Relaxed surfaces of HfTa2N (P4/nmm)

Miller indices refer to the conventional cell with roughly a = 3.3 Å, c = 11.3 Å. A slab's termination, or an adsorbate's site, needn't be the most stable one. Unless it was free, the lattice is the bulk crystal's, which may come from another functional.

A (110) slab with H added as an adsorbate (HHf16N16Ta32), relaxed in RPBE with the first 32 atoms held:
65
Lattice="9.3933 0 0 0 11.3014 0 0 0 22.045" pbc="T T F"
N 0 1.086 6.264
N 4.697 1.086 6.264
Ta 0 3.187 6.318
Ta 4.697 3.187 6.318
Ta 2.348 4.858 6.268
Ta 7.045 4.858 6.268
Ta 0 6.444 6.268
Ta 4.697 6.444 6.268
Ta 2.348 8.115 6.318
Ta 7.045 8.115 6.318
N 2.348 10.215 6.264
N 7.045 10.215 6.264
Hf 2.348 1.094 6.455
Hf 7.045 1.094 6.455
Hf 0 10.207 6.455
Hf 4.697 10.207 6.455
Ta 2.348 3.281 8.518
Ta 7.045 3.281 8.518
Ta 0 8.02 8.518
Ta 4.697 8.02 8.518
N 2.348 1.016 8.597
N 7.045 1.016 8.597
Ta 0 4.826 8.602
Ta 4.697 4.826 8.602
Ta 2.348 6.475 8.602
Ta 7.045 6.475 8.602
N 0 10.285 8.597
N 4.697 10.285 8.597
Hf 0 1.249 8.693
Hf 4.697 1.249 8.693
Hf 2.348 10.053 8.693
Hf 7.045 10.053 8.693
N 0.002 1.016 10.948
Hf 2.345 1.259 10.859
Hf 7.049 1.252 10.853
Ta 7.048 4.832 10.944
Ta 4.695 6.467 10.942
Hf 0.002 10.053 10.855
Hf 4.696 10.059 10.852
N 2.348 10.29 10.945
N 7.048 10.287 10.948
N 4.694 1.02 10.952
Ta 4.705 3.282 11.018
Ta 9.386 3.284 11.021
Ta 2.345 4.809 10.958
Ta 0.002 6.475 10.95
Ta 2.35 8.024 11.024
Ta 7.039 8.025 11.037
Hf 4.713 1.098 13.097
Hf 9.39 1.107 13.095
Hf 2.347 10.21 13.089
Hf 7.052 10.198 13.095
Ta 7.049 3.191 13.23
Ta 0.004 8.12 13.222
Ta 4.702 8.134 13.209
N 2.345 1.093 13.261
N 7.049 1.079 13.283
Ta 2.366 3.188 13.283
Ta 4.725 4.837 13.268
Ta 9.356 4.842 13.277
Ta 2.348 6.443 13.303
Ta 7.053 6.46 13.297
N 0.008 10.224 13.278
N 4.698 10.223 13.282
H 2.998 4.752 14.365

A (110) slab with H added as an adsorbate (HHf16N16Ta32), relaxed in RPBE with the first 32 atoms held:
65
Lattice="9.3933 0 0 0 11.3014 0 0 0 22.045" pbc="T T F"
N 0 1.086 6.264
N 4.697 1.086 6.264
Ta 0 3.187 6.318
Ta 4.697 3.187 6.318
Ta 2.348 4.858 6.268
Ta 7.045 4.858 6.268
Ta 0 6.444 6.268
Ta 4.697 6.444 6.268
Ta 2.348 8.115 6.318
Ta 7.045 8.115 6.318
N 2.348 10.215 6.264
N 7.045 10.215 6.264
Hf 2.348 1.094 6.455
Hf 7.045 1.094 6.455
Hf 0 10.207 6.455
Hf 4.697 10.207 6.455
Ta 2.348 3.281 8.518
Ta 7.045 3.281 8.518
Ta 0 8.02 8.518
Ta 4.697 8.02 8.518
N 2.348 1.016 8.597
N 7.045 1.016 8.597
Ta 0 4.826 8.602
Ta 4.697 4.826 8.602
Ta 2.348 6.475 8.602
Ta 7.045 6.475 8.602
N 0 10.285 8.597
N 4.697 10.285 8.597
Hf 0 1.249 8.693
Hf 4.697 1.249 8.693
Hf 2.348 10.053 8.693
Hf 7.045 10.053 8.693
N 0.001 1.018 10.949
N 4.696 1.018 10.949
Hf 2.348 1.241 10.851
Hf 7.045 1.259 10.856
Ta 2.348 4.839 10.949
Ta 7.045 4.808 10.944
Hf 4.7 10.052 10.853
Hf 9.389 10.052 10.853
N 2.348 10.285 10.948
N 7.045 10.288 10.946
Ta 0.01 3.286 11.031
Ta 4.686 3.286 11.031
Ta 0.001 6.471 10.951
Ta 4.696 6.471 10.951
Ta 2.348 8.031 10.987
Ta 7.045 8.018 11.056
Hf 0.002 1.098 13.095
Hf 4.694 1.098 13.095
Hf 2.348 10.186 13.093
Hf 7.045 10.214 13.092
Ta 2.348 3.164 13.242
Ta 7.045 3.205 13.243
Ta 4.725 8.125 13.227
Ta 9.365 8.125 13.227
N 2.348 1.069 13.27
N 7.045 1.096 13.278
Ta 0.012 4.84 13.291
Ta 4.685 4.84 13.291
Ta 7.045 6.382 13.304
Ta 2.348 6.536 13.294
N 0 10.221 13.278
N 4.696 10.221 13.278
H 2.348 4.801 14.367

A (110) slab with H added as an adsorbate (HHf16N16Ta32), relaxed in RPBE with the first 32 atoms held:
65
Lattice="9.3933 0 0 0 11.3014 0 0 0 22.045" pbc="T T F"
N 0 1.086 6.264
N 4.697 1.086 6.264
Ta 0 3.187 6.318
Ta 4.697 3.187 6.318
Ta 2.348 4.858 6.268
Ta 7.045 4.858 6.268
Ta 0 6.444 6.268
Ta 4.697 6.444 6.268
Ta 2.348 8.115 6.318
Ta 7.045 8.115 6.318
N 2.348 10.215 6.264
N 7.045 10.215 6.264
Hf 2.348 1.094 6.455
Hf 7.045 1.094 6.455
Hf 0 10.207 6.455
Hf 4.697 10.207 6.455
Ta 2.348 3.281 8.518
Ta 7.045 3.281 8.518
Ta 0 8.02 8.518
Ta 4.697 8.02 8.518
N 2.348 1.016 8.597
N 7.045 1.016 8.597
Ta 0 4.826 8.602
Ta 4.697 4.826 8.602
Ta 2.348 6.475 8.602
Ta 7.045 6.475 8.602
N 0 10.285 8.597
N 4.697 10.285 8.597
Hf 0 1.249 8.693
Hf 4.697 1.249 8.693
Hf 2.348 10.053 8.693
Hf 7.045 10.053 8.693
N 4.69 1.011 10.942
Hf 7.041 1.246 10.854
Hf 2.356 1.268 10.857
Ta 2.352 4.797 10.943
Ta 7.044 4.847 10.947
Ta 9.392 6.448 10.932
Ta 4.694 6.505 10.945
Hf 4.691 10.03 10.861
Hf 0.006 10.074 10.853
N 2.352 10.289 10.946
N -0.001 1.028 10.971
Ta 4.718 3.284 11.039
Ta 9.379 3.27 10.986
Ta 2.322 8.011 11.046
Ta 7.066 8.029 11.015
N 7.041 10.289 10.956
Hf 4.681 1.083 13.085
Hf 0.02 1.154 13.131
Hf 2.337 10.218 13.087
Hf 7.06 10.207 13.099
Ta 6.961 3.177 13.207
Ta 0.023 8.128 13.175
N 2.366 1.068 13.253
N 7.039 1.085 13.277
Ta 2.368 3.2 13.255
Ta 9.357 4.725 13.301
Ta 4.706 4.942 13.298
Ta 2.33 6.37 13.287
Ta 7.073 6.496 13.276
Ta 4.673 8.09 13.252
N 0 10.236 13.295
N 4.699 10.202 13.267
H 0.597 2.979 14.229
